Relaxed surfaces of Pd4Ag7Au (P1)

Miller indices refer to the conventional cell with roughly a = 4.9 Å, b = 5.7 Å, c = 7.5 Å, alpha = 100.9°, beta = 108.7°, gamma = 90.0°. A slab's termination, or an adsorbate's site, needn't be the most stable one. Unless it was free, the lattice is the bulk crystal's, which may come from another functional.

A (001) slab (14 Ag, 2 Au and 8 Pd atoms), relaxed in r2SCAN+rVV10 with the first 8 atoms held:
24
Lattice="4.8998 0 0 -0.0097 5.6792 0 0 0 25.9814" pbc="T T F"
Au 2.472 1.395 11.828
Ag 0.042 2.837 11.836
Pd 2.482 4.245 11.842
Pd 0.025 5.666 11.827
Pd 1.69 2.814 14.142
Ag 4.126 4.236 14.141
Ag 1.675 5.643 14.14
Ag 4.131 1.397 14.152
Ag 4.124 1.41 7.184
Ag 1.66 2.846 7.183
Ag 1.66 5.663 7.175
Pd 4.106 4.254 7.281
Pd 0.861 1.409 9.493
Ag 3.303 2.827 9.521
Ag 0.86 4.262 9.532
Ag 3.308 5.672 9.529
Ag 0.887 1.391 16.468
Ag 3.323 2.81 16.473
Ag 0.886 4.225 16.452
Pd 3.32 5.654 16.466
Pd 0.073 2.819 18.734
Pd 2.513 4.237 18.724
Ag 2.523 1.401 18.844
Au 0.053 5.63 18.78

A (001) slab (14 Ag, 2 Au and 8 Pd atoms), relaxed in r2SCAN+rVV10 with the first 8 atoms held:
24
Lattice="4.8998 0 0 -0.0097 5.6792 0 0 0 25.9776" pbc="T T F"
Ag 4.131 1.397 11.838
Pd 1.69 2.814 11.828
Ag 4.126 4.236 11.826
Ag 1.675 5.643 11.825
Ag 0.886 1.394 14.14
Ag 0.89 4.229 14.148
Pd 3.326 5.652 14.147
Ag 3.332 2.823 14.154
Ag 3.33 0.003 7.189
Ag 3.313 2.831 7.167
Ag 0.867 4.265 7.185
Pd 0.866 1.42 7.279
Au 2.489 1.405 9.525
Ag 0.048 2.85 9.52
Pd 2.492 4.249 9.504
Pd 0.032 5.667 9.513
Au 0.047 5.627 16.448
Ag 2.514 1.395 16.458
Pd 0.065 2.812 16.465
Pd 2.505 4.229 16.475
Pd 4.172 1.365 18.692
Ag 1.702 2.783 18.793
Ag 4.142 4.197 18.787
Ag 1.704 5.639 18.813

A (100) slab (21 Ag, 3 Au and 12 Pd atoms), relaxed in r2SCAN+rVV10 with the first 12 atoms held:
36
Lattice="5.6792 0 0 -1.4288 7.3467 0 0 0 25.9947" pbc="T T F"
Ag 2.813 1.668 11.848
Au 1.382 4.124 11.828
Pd 4.232 4.132 11.847
Ag -0.048 6.567 11.841
Ag -0.032 1.673 11.86
Pd 2.803 6.566 11.851
Pd 1.388 0.872 14.162
Ag 4.238 0.878 14.166
Pd -0.03 3.316 14.152
Ag 2.82 3.321 14.166
Ag 1.381 5.775 14.158
Ag 4.221 5.764 14.154
Ag 1.396 0.828 7.179
Ag -0.024 3.292 7.191
Ag 2.836 3.28 7.174
Au 1.411 5.743 7.215
Pd 4.244 0.813 7.277
Pd 4.245 5.737 7.288
Ag 2.816 0.045 9.538
Ag 5.665 0.035 9.539
Pd 1.397 2.489 9.503
Ag 4.249 2.494 9.524
Pd -0.02 4.922 9.528
Ag 2.83 4.925 9.547
Au 1.374 2.518 16.448
Ag 2.807 0.06 16.482
Ag 5.631 0.055 16.472
Pd 4.214 2.525 16.477
Ag -0.057 4.951 16.471
Pd 2.792 4.953 16.507
Pd -0.036 1.706 18.698
Pd -0.056 6.618 18.733
Ag 2.797 1.701 18.817
Ag 1.36 4.17 18.823
Ag 4.223 4.152 18.814
Ag 2.801 6.615 18.834

A (12-2) slab (35 Ag, 5 Au and 20 Pd atoms), relaxed in r2SCAN+rVV10 with the first 12 atoms held:
60
Lattice="8.4876 0 0 2.8517 9.8341 0 0 0 23.68" pbc="T T F"
Ag 4.252 0.793 11.838
Pd 7.085 0.801 11.839
Au 8.501 3.243 11.827
Pd 2.839 3.262 11.841
Ag 5.672 3.272 11.841
Ag 4.278 5.72 11.846
Pd 7.096 5.706 11.842
Ag 9.931 5.716 11.835
Ag 2.853 8.175 11.844
Pd 5.696 8.176 11.838
Ag 8.504 8.173 11.828
Ag 1.435 0.8 11.853
Ag 5.66 0.014 7.172
Ag 1.415 2.46 7.156
Ag 7.095 2.467 7.195
Ag 2.844 4.929 7.156
Au 5.677 4.91 7.217
Ag 7.085 7.368 7.15
Ag 9.948 7.375 7.175
Ag 5.675 9.83 7.162
Pd 0.014 -0.001 7.298
Pd 4.255 2.476 7.258
Pd 8.485 4.925 7.265
Pd 4.267 7.367 7.291
Ag 2.837 1.629 9.506
Ag 5.684 1.631 9.524
Pd 8.498 1.631 9.52
Ag 1.424 4.086 9.501
Ag 4.244 4.094 9.532
Pd 7.097 4.085 9.537
Pd 2.839 6.545 9.52
Ag 8.502 6.549 9.513
Au 4.277 8.996 9.543
Pd 7.093 9.01 9.49
Ag 9.917 9.016 9.525
Ag 5.696 6.552 9.551
Pd 1.431 2.425 14.142
Ag 4.249 2.431 14.138
Ag 8.512 4.881 14.144
Au 7.09 7.332 14.131
Pd 5.699 9.79 14.148
Ag 7.094 2.428 14.173
Ag 2.858 4.885 14.16
Pd 5.682 4.889 14.194
Ag 4.273 7.355 14.167
Pd 9.938 7.353 14.158
Ag 2.87 9.808 14.169
Ag 8.533 9.794 14.159
Au 2.831 1.593 16.44
Pd 5.669 1.601 16.414
Pd 1.44 4.044 16.396
Pd 8.522 6.513 16.375
Pd 4.282 8.985 16.421
Ag 8.508 1.607 16.526
Ag 4.265 4.041 16.518
Ag 7.111 4.067 16.516
Ag 2.829 6.52 16.501
Ag 5.688 6.522 16.516
Ag 7.101 8.985 16.505
Ag 9.936 8.972 16.521

A (-121) slab (35 Ag, 5 Au and 20 Pd atoms), relaxed in r2SCAN+rVV10 with the first 12 atoms held:
60
Lattice="7.5114 0 0 -2.1635 11.1092 0 0 0 23.6802" pbc="T T F"
Pd 0.001 0.001 11.833
Ag 4.83 0.919 11.829
Pd 2.137 1.846 11.847
Ag 6.967 2.765 11.829
Ag 4.278 3.698 11.842
Ag 1.602 4.633 11.836
Au 6.415 5.571 11.839
Pd 3.743 6.479 11.84
Pd 5.875 8.333 11.834
Ag 3.208 9.249 11.848
Ag 0.509 10.186 11.84
Ag 1.052 7.415 11.852
Ag 0.51 1.53 7.15
Ag 3.175 0.605 7.167
Au 5.317 2.49 7.245
Ag -0.036 4.317 7.189
Ag 2.142 6.137 7.169
Ag -0.603 7.084 7.162
Ag 1.572 8.932 7.175
Ag 3.724 10.782 7.188
Pd 2.667 3.381 7.26
Pd 4.79 5.227 7.28
Pd 4.265 8.005 7.291
Pd -1.124 9.849 7.281
Ag 1.59 0.315 9.525
Pd 6.423 1.228 9.51
Ag 3.736 2.137 9.545
Ag 1.043 3.077 9.511
Pd 5.899 4.008 9.542
Ag 3.198 4.928 9.528
Pd 0.515 5.851 9.498
Ag 5.351 6.769 9.532
Ag 2.645 7.695 9.524
Ag -0.026 8.63 9.517
Pd 2.113 10.483 9.501
Au 4.784 9.581 9.55
Au 0.519 1.563 14.126
Ag 2.685 3.407 14.148
Pd -0.018 4.335 14.146
Ag -1.084 9.87 14.113
Ag 3.232 0.636 14.158
Pd 5.362 2.474 14.19
Ag 4.84 5.252 14.171
Ag 2.136 6.188 14.155
Pd -0.546 7.098 14.153
Ag 4.288 8.021 14.155
Pd 1.605 8.953 14.17
Ag 3.736 10.808 14.169
Pd 1.605 0.323 16.389
Pd 1.084 3.095 16.376
Pd 3.223 4.949 16.412
Au -0.029 8.674 16.438
Pd 4.841 9.585 16.417
Ag 6.471 1.238 16.519
Ag 3.73 2.187 16.523
Ag 5.911 4.012 16.491
Ag 0.549 5.857 16.468
Ag 5.357 6.813 16.524
Ag 2.69 7.735 16.512
Ag 2.131 10.503 16.513
